Relaxed structures from a DFT study of the gas-phase reaction Ru(cyclo[CHCHCHCHN])(EtCp) + SiH(NH2)3 → RuH(cyclo[CHCHCHCHN]) + Si(NH2)3(cyclo[C(CH2CH3)CHCHCHCH]); second reactant: a molecular model of a hydride on nitride, surface modeled: silicon nitride

They can include metastable forms and fragments. Learned potentials proposed many of the starting structures.

A free molecule (4 C, 5 H, 1 N and 1 Ru atoms, singlet), relaxed in ωB97X-D3(BJ):
11
pbc="F F F"
Ru -0.795 -0.484 -0.982
C -0.455 0.431 0.857
H -1.205 0.582 1.631
C 0.43 -0.683 0.69
H 0.508 -1.575 1.308
C 1.231 -0.355 -0.461
H 2.026 -0.958 -0.903
N 0.946 0.894 -0.96
C -0.115 1.341 -0.207
H -0.569 2.311 -0.413
H -2.001 -1.504 -0.561

The products' complex (11 C, 20 H, 4 N, 1 Ru and 1 Si atoms, singlet), relaxed in ωB97X-D3(BJ):
37
pbc="F F F"
Ru 0.713 1.159 1.18
C -0.59 -0.46 -3.454
H -1.57 -0.87 -3.166
H -0.358 -0.818 -4.469
H -0.697 0.635 -3.504
C 0.505 -0.858 -2.463
H 1.445 -0.351 -2.743
H 0.702 -1.941 -2.538
C 0.17 -0.504 -0.994
C 1.428 -0.447 -0.11
H 1.95 -1.34 0.238
C 2.1 0.783 -0.368
H 3.149 1.019 -0.185
C 1.096 1.707 -0.824
H 1.253 2.763 -1.05
C -0.137 0.992 -0.816
H -1.079 1.451 -1.122
C 0.655 1.088 3.384
H 0.472 0.186 3.965
C -0.318 2.042 2.92
H -1.395 2.014 3.075
C 0.425 3.062 2.275
H 0.051 3.97 1.804
N 1.773 2.792 2.308
C 1.914 1.603 2.983
H 2.901 1.178 3.162
N -2.601 -0.746 -0.128
H -2.535 0.157 0.318
H -3.449 -1.222 0.142
Si -1.161 -1.681 -0.314
H -0.403 0.075 1.284
N -1.684 -2.977 -1.323
H -2.274 -2.808 -2.121
H -1.086 -3.776 -1.462
N -0.452 -2.545 1.003
H -0.98 -3.3 1.416
H 0.068 -2.032 1.697
